Relaxed structures: amorphous Sb20Te70Se10

A learned potential made each cell by melting and quenching, and DFT then relaxed it at 0 K.

A cell of the glass, with its volume free (20 Sb, 10 Se and 70 Te atoms), relaxed in r2SCAN+rVV10:
100
Lattice="15.137 0 0 0 15.137 0 0 0 15.137" pbc="T T T"
Sb 11.836 8.589 0.159
Te 14.084 11.257 0.514
Te 5.33 12.523 0.49
Te 2.976 8.942 0.677
Sb 7.829 0.583 0.793
Te 8.266 5.622 0.785
Te 3.44 5.024 0.917
Te 0.823 13.495 1.084
Se 10.883 13.882 1.247
Sb 9.27 11.856 1.362
Te 12.098 4.1 1.481
Te 2.891 0.66 1.552
Te 9.706 8.058 2.014
Sb 4.949 7.562 2.31
Te 0.584 5.553 2.467
Sb 13.531 1.708 2.615
Te 1.21 9.726 2.656
Te 5.279 14.506 2.718
Te 4.632 3.648 2.962
Te 11.18 10.476 3.127
Te 2.808 11.998 3.057
Se 6.404 9.517 3.235
Te 7.152 5.233 3.325
Te 13.032 5.974 3.296
Te 9.382 2.659 3.484
Te 14.268 13.739 3.478
Te 7.544 12.834 3.902
Te 11.343 0.76 4.16
Te 1.64 3.82 4.557
Te 9.719 6.256 4.721
Se 3.712 7.465 4.653
Te 14.318 2.625 5.218
Te 14.584 9.494 5.42
Sb 4.901 9.621 5.397
Te 4.264 0.789 5.488
Te 9.644 10.517 5.515
Sb 0.59 14.834 5.694
Sb 0.795 7.008 5.949
Te 8.754 14.396 5.869
Te 8.204 2.179 5.992
Te 1.966 12.172 6.125
Te 10.929 8.304 6.502
Se 13.553 13.858 6.682
Te 4.475 13.468 6.792
Te 8.576 5.035 7.047
Se 13.999 5.824 7.258
Te 5.334 5.791 7.394
Te 6.31 8.375 7.592
Te 4.424 2.465 7.732
Te 13.132 9.861 7.769
Te 11.088 3.916 7.916
Te 1.903 8.171 8.297
Te 1.691 2.698 8.406
Te 7.978 11.451 8.389
Se 10.783 15.05 8.417
Te 7.138 14.143 8.57
Te 1.322 11.978 8.976
Sb 13.416 14.913 9.046
Se 7.657 2.076 9.182
Te 13.769 2.648 9.152
Te 1.508 15.08 9.182
Sb 3.174 5.81 9.29
Sb 13.951 7.278 9.408
Te 4.026 11.534 9.715
Te 10.423 12.024 9.837
Te 11.518 5.728 10.029
Sb 10.085 1.797 10.072
Te 10.547 9.285 10.259
Te 5.122 13.796 10.827
Te 7.838 6.265 10.859
Se 4.873 3.617 11.196
Te 4.156 7.626 11.247
Te 13.369 12.242 11.308
Te 0.314 5.359 11.397
Te 6.963 10.643 11.512
Te 13.123 2.091 11.803
Sb 6.756 2.005 11.906
Te 13.561 9.587 12.095
Te 1.218 9.569 12.232
Sb 0.244 14.982 12.212
Te 9.974 14.707 12.278
Sb 8.743 8.583 12.449
Te 8.9 3.857 12.562
Sb 5.717 5.727 12.668
Te 2.099 2.003 12.751
Sb 1.719 7.002 13.29
Te 11.215 6.587 13.368
Te 2.022 12.952 13.417
Te 5.041 10.3 13.538
Sb 13.737 4.908 13.819
Te 7.562 13.504 14.07
Sb 3.935 15.052 14.132
Te 10.054 1.648 14.193
Se 10.42 10.587 14.227
Sb 12.238 12.943 14.248
Te 13.879 0.254 14.728
Te 5.947 2.342 14.821
Te 6.539 8.077 14.778
Se 14.751 7.039 15
Te 1.102 3.306 15.06

A cell of the glass, with its volume free (20 Sb, 10 Se and 70 Te atoms), relaxed in r2SCAN+rVV10:
100
Lattice="15.1252 0 0 0 15.1252 0 0 0 15.1252" pbc="T T T"
Te 4.519 4.755 0.047
Te 1.365 8.181 0.252
Sb 0.721 13.601 0.318
Te 13.546 2.855 0.361
Te 10.165 10.461 0.951
Te 7.993 5.865 1.074
Te 4.525 7.236 1.29
Te 7.295 13.452 1.349
Te 2.225 10.563 1.533
Te 13.549 5.385 1.617
Se 4.919 1.034 1.721
Se 13.705 12.357 1.69
Sb 7.475 1.086 2.17
Te 11.866 1.362 2.151
Te 0.899 0.557 2.422
Te 10.039 7.422 2.603
Te 6.65 10.14 2.902
Sb 4.115 3.171 2.965
Te 13.707 8.329 3.055
Te 4.043 12.865 3.109
Te 10.956 3.724 3.391
Te 15.095 11.157 3.362
Se 6.526 3.792 3.792
Te 10.951 11.764 3.839
Se 1.987 7.907 4.142
Te 7.502 7.708 4.155
Te 1.573 13.734 4.215
Te 0.34 4.338 4.351
Te 10.421 14.792 4.527
Te 11.392 9.05 4.738
Sb 4.324 10.354 4.779
Sb 8.317 11.766 5.143
Se 6.782 14.949 5.065
Te 13.135 14.964 5.119
Sb 3.42 6 5.257
Sb 15.003 6.965 5.344
Te 9.648 2.405 5.496
Te 3.55 2.176 5.681
Sb 6.416 2.273 5.967
Te 11.818 6.142 6.275
Te 8.707 9.176 6.343
Sb 4.528 14.232 6.253
Te 9.209 5.323 6.413
Te 5.338 7.774 6.367
Te 13.938 3.341 6.478
Te 1.722 10.121 6.733
Te 5.677 11.632 6.942
Se 1.967 5.923 7.438
Te 13.152 9.786 7.529
Te 9.949 12.274 7.578
Te 13.5 13.728 7.575
Te 0.571 1.919 8.136
Se 11.63 1.917 8.232
Te 6.732 4.178 8.667
Sb 2.98 8.065 8.735
Te 1.712 12.081 8.664
Te 8.96 14.775 8.731
Te 4.884 0.321 8.775
Te 12.731 6.034 8.961
Sb 10.893 8.279 9.331
Te 7.128 6.842 9.424
Sb 13.416 0.592 9.619
Sb 3.783 3.869 9.618
Te 8.463 10.701 9.627
Sb 10.48 3.829 9.741
Sb 6.653 13.3 9.717
Te 13.932 11.104 9.806
Te 4.039 10.831 10.232
Te 0.807 3.904 10.291
Te 0.723 8.218 10.541
Se 1.342 15.001 10.683
Te 8.296 2.019 10.769
Te 11.022 13.816 10.838
Te 4.2 6.3 11.132
Te 9.239 6.637 11.193
Te 12.033 9.657 11.531
Te 6.4 9.672 11.647
Te 4.391 2.307 11.911
Te 11.841 3.163 12.207
Sb 2.973 13.506 12.164
Te 13.332 5.571 12.365
Te 1.574 6.043 12.351
Te 6.344 14.063 12.446
Sb 1.646 1.828 12.501
Sb 2.79 9.693 12.635
Te 9.817 0.538 12.658
Te 0.749 11.66 12.79
Te 12.377 12.764 13.228
Te 9.517 9.01 13.722
Sb 6.693 11.572 13.795
Te 13.827 15.053 14.013
Te 14.077 8.86 14.07
Se 2.839 15.106 14.225
Te 9.602 4.34 14.449
Se 4.097 11.447 14.357
Te 6.961 7.909 14.55
Te 7.75 2.232 14.587
Sb 12.138 6.794 14.654
Te 1.877 4.059 14.912
Te 9.87 13.06 15.039

A cell of the glass, with its volume free (20 Sb, 10 Se and 70 Te atoms), relaxed in r2SCAN+rVV10:
100
Lattice="15.2507 0 0 0 15.2507 0 0 0 15.2507" pbc="T T T"
Te 11.25 10.093 0.118
Sb 3.05 5.883 0.337
Te 6.03 13.746 0.37
Se 2.898 10.72 0.513
Se 1.819 13.894 0.764
Te 14.363 4.619 1.149
Sb 7.642 11.285 1.064
Sb 8.89 14.989 1.244
Te 9.128 8.801 1.338
Se 4.748 4.235 1.496
Te 0.428 0.668 1.618
Sb 8.97 3.411 1.636
Sb 0.537 11.588 1.576
Te 5.392 7.142 1.858
Se 7.168 1.553 2.041
Te 11.006 1.495 2.417
Te 1.172 6.103 2.52
Te 5.478 9.974 2.504
Te 13.59 13.582 2.631
Te 14.387 8.923 3.05
Sb 3.765 13.5 2.999
Te 12.268 11.118 3.222
Te 8.821 12.771 3.174
Te 12.784 5.13 3.544
Te 1.789 11.916 4.224
Te 3.73 2.78 4.252
Sb 14.906 3.448 4.374
Te 2.459 0.295 4.497
Te 3.018 9.023 4.572
Te 8.012 4.082 4.726
Te 4.643 6.582 4.854
Sb 10.697 2.623 5.11
Sb 6.844 1.533 5.224
Te 5.635 12.83 5.343
Te 13.443 1.19 5.473
Sb 5.774 9.846 5.581
Te 8.997 7.785 5.75
Te 0.164 8.793 5.694
Te 12.85 12.367 5.689
Te 9.337 0.386 6.171
Te 8.721 10.426 6.327
Te 12.702 8.258 6.767
Te 0.37 4.546 6.913
Sb 3.644 3.029 7.17
Te 3.628 13.216 7.223
Te 15.106 13.925 7.433
Te 11.643 4.539 7.556
Te 4.346 5.749 7.572
Se 5.957 1.852 7.727
Te 12.087 10.751 7.844
Sb 13.82 2.641 8.068
Te 7.557 6.505 8.092
Se 7.455 13.455 8.156
Te 1.244 0.892 8.346
Te 2.568 9.258 8.439
Te 5.342 9.718 8.697
Te 14.503 7.188 8.849
Te 11.446 14.089 8.786
Sb 8.508 3.14 8.907
Te 8.63 10.201 9.256
Te 0.942 12.159 9.377
Sb 5.289 12.597 9.39
Te 9.715 7.671 9.565
Te 10.722 4.548 10.214
Sb 8.947 14.058 10.22
Te 6.649 4.739 10.422
Se 1.49 5.908 10.473
Te 3.28 3.203 10.564
Te 4.589 0.692 10.743
Se 8.366 1.266 10.73
Te 14.023 9.111 10.79
Se 14.152 3.193 10.899
Sb 0.892 1.592 11.174
Sb 12.407 12.843 11.209
Sb 2.097 8.461 11.307
Te 15.067 13.694 11.448
Te 4.387 6.872 11.924
Te 11.561 15.218 12.419
Sb 15.134 5.361 12.496
Te 8.517 5.622 12.538
Te 5.012 11.044 12.51
Te 12.326 7.476 12.554
Te 10.466 9.689 12.673
Te 6.311 8.645 12.91
Te 3.326 14.878 12.94
Te 7.283 13.943 13.097
Te 2.272 11.019 13.268
Te 6.413 2.413 13.408
Se 1.002 7.511 13.906
Te 14.334 10.984 14
Te 9.414 12.39 14.003
Te 9.549 2.255 14.195
Te 1.287 3.582 14.172
Te 11.945 3.756 14.395
Te 14.215 0.905 14.498
Te 6.559 4.938 14.725
Te 10.566 6.165 14.825
Te 4.344 1.395 14.932
Sb 13.998 8.348 14.882
Te 12.225 14.217 14.989

A cell of the glass, with its volume free (20 Sb, 10 Se and 70 Te atoms), relaxed in r2SCAN+rVV10:
100
Lattice="15.0725 0 0 0 15.0725 0 0 0 15.0725" pbc="T T T"
Te 8.427 4.046 0.047
Te 2.409 6.91 0.121
Te 8.549 15.007 0.077
Te 11.604 2.411 0.305
Te 8.091 9.261 0.26
Te 5.928 5.201 0.643
Sb 0.061 8.411 0.818
Sb 3.963 9.709 0.858
Te 13.381 13.977 1.034
Sb 0.203 1.238 1.394
Te 1.445 10.997 1.393
Te 5.848 11.918 1.435
Te 10.033 11.983 1.441
Se 5.153 1.733 1.544
Te 12.212 9.895 1.59
Te 13.22 4.261 1.738
Se 1.989 3.36 2.155
Sb 11.407 0.529 2.486
Sb 6.894 0.111 2.567
Se 1.812 14.629 2.653
Te 10.327 5.776 2.753
Sb 2.919 6.06 2.802
Te 13.721 12.385 3.38
Te 4.309 8.662 3.502
Sb 3.557 1.862 3.618
Te 0.307 6.802 3.593
Te 8.613 2.163 3.658
Te 13.5 1.761 3.943
Te 7.936 6.615 3.881
Te 12.28 8.467 3.899
Te 8.937 12.521 3.907
Te 8.437 9.333 4.282
Te 4.512 12.188 4.392
Te 5.327 3.96 4.75
Te 1.494 9.359 4.71
Sb 0.339 14.241 4.823
Te 11.776 4.914 5.124
Te 5.411 14.688 5.333
Te 10.917 13.911 5.548
Te 13.922 10.102 5.616
Te 2.135 12.04 5.9
Te 0.971 3.647 5.952
Sb 8.403 0.946 6.214
Te 3.316 5.592 6.382
Sb 8.266 5.155 6.933
Te 6.079 7.215 6.928
Te 6.094 2.481 7.072
Te 10.718 6.741 7.056
Sb 8.59 9.255 7.146
Te 7.31 11.913 7.115
Te 1.958 1.35 7.184
Te 12.732 0.58 7.411
Te 10.367 2.865 7.356
Te 13.98 4.569 7.447
Te 13.791 13.105 7.712
Se 10.88 10.668 7.79
Te 1.445 7.282 7.906
Sb 9.678 12.954 8.294
Se 4.441 9.933 8.377
Se 4.367 13.914 8.416
Te 13.741 8.701 9.266
Te 7.242 0.363 9.404
Te 1.967 13.604 9.384
Se 7.92 5.014 9.582
Te 3.999 4.222 9.672
Sb 6.039 6.798 9.747
Sb 2.215 9.762 9.719
Sb 5.508 11.909 9.695
Te 9.458 1.908 10.026
Se 0.097 2.168 10.137
Sb 2.6 1.488 10.235
Te 12.137 4.948 10.346
Sb 1.48 5.745 10.331
Te 11.679 0.084 10.356
Te 10.193 7.676 10.376
Te 13.839 12.651 10.51
Te 7.78 9.081 10.578
Sb 11.821 10.414 10.622
Te 9.148 11.998 11.327
Te 13.853 7.106 11.514
Te 3.211 11.875 11.56
Te 2.965 7.815 11.653
Te 4.872 4.384 12.343
Te 14.115 2.25 12.493
Se 10.889 4.318 12.476
Sb 8.972 6.107 12.624
Te 10.598 13.96 12.694
Se 5.145 10.327 12.78
Te 5.172 14.405 12.919
Te 0.222 9.466 13.065
Te 2.985 2.27 13.201
Te 12.992 11.021 13.346
Te 7.216 1.872 13.642
Te 0.67 4.185 13.651
Sb 6.805 12.095 13.773
Te 1.158 14.968 13.795
Te 6.114 7.548 14.24
Te 10.36 7.767 14.48
Te 13.397 5.978 14.603
Te 3.337 13.614 14.917

A cell of the glass, with its volume free (20 Sb, 10 Se and 70 Te atoms), relaxed in r2SCAN+rVV10:
100
Lattice="15.2886 0 0 0 15.2886 0 0 0 15.2886" pbc="T T T"
Te 10.928 12.734 0.096
Te 1.016 8.019 0.253
Sb 6.92 1.51 0.406
Te 2.852 0.298 0.656
Se 7.813 3.903 0.708
Te 14.705 11.16 0.693
Te 13.498 13.641 0.704
Te 5.64 7.636 0.841
Te 13.406 1.957 1.229
Te 3.464 4.833 1.288
Te 10.811 3.044 1.428
Te 9.496 0.551 1.947
Te 12.312 6.444 1.859
Te 6.81 9.953 1.92
Te 3.102 7.845 2.109
Te 10.987 10.653 2.367
Sb 15.004 5.654 2.609
Te 1.75 13.271 2.952
Te 5.622 1.633 3.072
Te 4.93 13.075 3.101
Te 13.933 10.386 3.247
Te 7.837 13.286 3.191
Sb 5.501 4.742 3.405
Se 9.047 6.429 3.944
Te 5.114 10.513 4.115
Te 8.217 2.039 4.24
Te 1.367 10.757 4.238
Se 0.69 7.307 4.324
Sb 10.982 8.041 4.408
Te 13.455 4.178 4.529
Te 10.791 12.408 4.557
Se 5.456 7.219 4.849
Te 13.398 13.432 4.819
Te 1.161 15.157 4.885
Te 12.707 0.818 5.307
Te 3.61 3.773 5.308
Sb 7.264 14.705 5.582
Te 9.041 9.59 6.082
Te 12.371 6.031 6.243
Sb 7.651 6.928 6.221
Sb 2.877 6.321 6.278
Te 6.942 3.707 6.442
Se 13.292 10.012 6.429
Te 3.402 0.109 6.545
Sb 15.21 11.625 6.796
Te 9.718 3.32 6.869
Sb 14.769 7.582 7.092
Te 9.545 14.083 7.143
Te 6.143 12.197 7.259
Te 3.419 12.7 7.276
Se 0.863 5.325 7.718
Te 12.69 1.375 7.979
Te 5.575 8.614 8.233
Te 1.685 9.517 8.28
Te 6.318 0.913 8.627
Sb 9.877 1.203 8.729
Te 4.518 5.977 8.716
Te 9.971 10.263 8.705
Te 13.664 13.074 9.221
Te 3.092 3.122 9.268
Te 13.078 7.197 9.493
Te 9.337 7.484 9.671
Sb 6.707 13.614 9.746
Sb 13.079 10.233 9.937
Sb 2.079 6.965 10.117
Te 0.909 13.629 10.119
Te 8.556 4.698 10.288
Te 0.232 1.407 10.547
Te 11.147 3.728 10.732
Te 14.583 4.173 10.673
Se 4.294 13.371 10.65
Sb 6.729 8.114 10.775
Te 5.438 2.235 10.981
Sb 2.226 10.752 11.047
Te 10.108 13.272 11.142
Se 7.181 10.623 11.164
Te 2.16 4.362 11.588
Te 13.125 0.443 11.943
Te 14.551 6.936 11.921
Te 10.959 10.725 11.858
Te 3.496 8.427 12.135
Te 14.942 10.199 12.203
Te 7.891 1.764 12.576
Te 5.128 4.938 12.898
Te 11.135 7.456 12.883
Sb 0.165 13.6 12.969
Sb 4.427 14.313 13.139
Sb 7.908 4.548 13.27
Te 1.496 0.881 13.407
Te 10.553 14.848 13.389
Sb 6.3 10.775 13.621
Sb 13.768 2.659 13.747
Te 11.024 3.484 13.708
Te 2.623 12.18 13.862
Se 6.76 13.294 13.872
Te 8.543 7.635 13.97
Te 0.659 5.529 14.388
Se 8.644 10.192 14.684
Te 4.194 2.688 14.782
Te 12.434 8.407 15.184

A cell of the glass, with its volume free (20 Sb, 10 Se and 70 Te atoms), relaxed in r2SCAN+rVV10:
100
Lattice="15.1321 0 0 0 15.1321 0 0 0 15.1321" pbc="T T T"
Te 5.796 11.285 0.031
Te 9.482 11.642 0.087
Se 14.673 9.29 0.493
Te 7.24 5.309 0.764
Sb 14.488 11.846 0.824
Te 14.849 1.764 0.885
Sb 3.139 10.586 0.944
Te 6.648 7.945 1.238
Sb 3.779 2.703 1.318
Te 10.717 8.865 1.437
Te 12.176 2.682 1.652
Se 5.647 0.893 2.284
Se 2.568 6.464 2.264
Se 6.942 11.398 2.433
Te 12.072 6.533 2.483
Te 12.247 14.503 2.546
Te 3.122 13.546 2.573
Sb 9.399 14.434 2.597
Te 12.401 11.721 2.861
Te 9.451 2.108 3.105
Te 4.574 5.123 3.086
Sb 8.549 8.573 3.228
Sb 0.48 5.129 3.294
Te 0.712 12.362 3.29
Te 1.811 2.314 3.44
Se 3.956 9.315 3.643
Te 6.731 2.475 3.959
Te 14.099 7.766 4.015
Te 12.627 3.954 4.082
Te 9.439 6.012 4.308
Sb 5.087 11.628 4.334
Se 6.975 5.864 5.274
Te 2.024 9.485 5.418
Te 7.166 14.036 5.38
Sb 3.486 3.566 5.485
Te 10.257 11.81 5.517
Sb 11.204 8.601 5.931
Te 1.344 5.317 5.99
Te 6.863 9.89 6.048
Sb 13.666 14.308 5.983
Se 10.979 0.1 6.199
Te 14.344 1.946 6.267
Te 1.777 14.714 6.431
Sb 5.761 0.912 6.742
Te 13.166 6.653 6.814
Sb 11.59 2.517 7.031
Te 12.6 10.775 7.148
Te 3.386 7.803 7.173
Sb 8.186 12.239 7.413
Te 3.402 12.487 7.373
Te 6.893 5.053 7.741
Te 7.958 2.428 7.842
Te 9.443 8.061 8.148
Te 14.909 9.05 8.075
Te 5.071 9.756 8.308
Te 3.282 2.566 8.513
Te 9.597 14.765 8.605
Te 13.782 13.696 8.751
Sb 0.7 0.706 8.871
Te 4.854 14.271 8.984
Te 11.478 5.925 9.263
Te 10.344 10.51 9.551
Te 0.839 11.429 9.565
Te 11.841 1.612 9.726
Te 1.781 4.497 9.823
Te 13.372 3.917 10.262
Te 6.679 11.93 10.574
Te 3.542 6.349 10.779
Sb 12.995 8.469 10.803
Te 3.018 9.807 10.81
Te 7.113 4.599 10.948
Se 6.165 1.496 11.095
Te 10.894 13.184 11.239
Te 1.776 14.528 11.228
Te 8.42 14.891 11.439
Te 7.521 7.391 11.669
Te 14.055 11.075 11.684
Te 8.645 10.264 11.87
Sb 9.763 2.224 12.189
Te 14.814 6.606 12.211
Sb 10.051 6.283 12.306
Te 4.354 11.925 12.257
Te 14.348 14.864 12.335
Te 2.214 2.383 12.81
Te 4.98 5.059 12.869
Te 11.301 8.683 13.091
Sb 14.132 2.471 13.281
Sb 1.119 9.368 13.441
Sb 5.443 1.925 13.529
Te 11.752 12.278 13.796
Te 11.654 0.993 13.899
Se 1.866 11.925 14.045
Te 13.318 5.528 14.288
Te 2.292 4.639 14.501
Se 3.326 8.424 14.549
Te 5.14 14.323 14.545
Te 8.053 2.243 14.65
Te 2.374 0.378 14.951
Te 9.892 5.295 14.99
Te 8.57 14.467 14.965
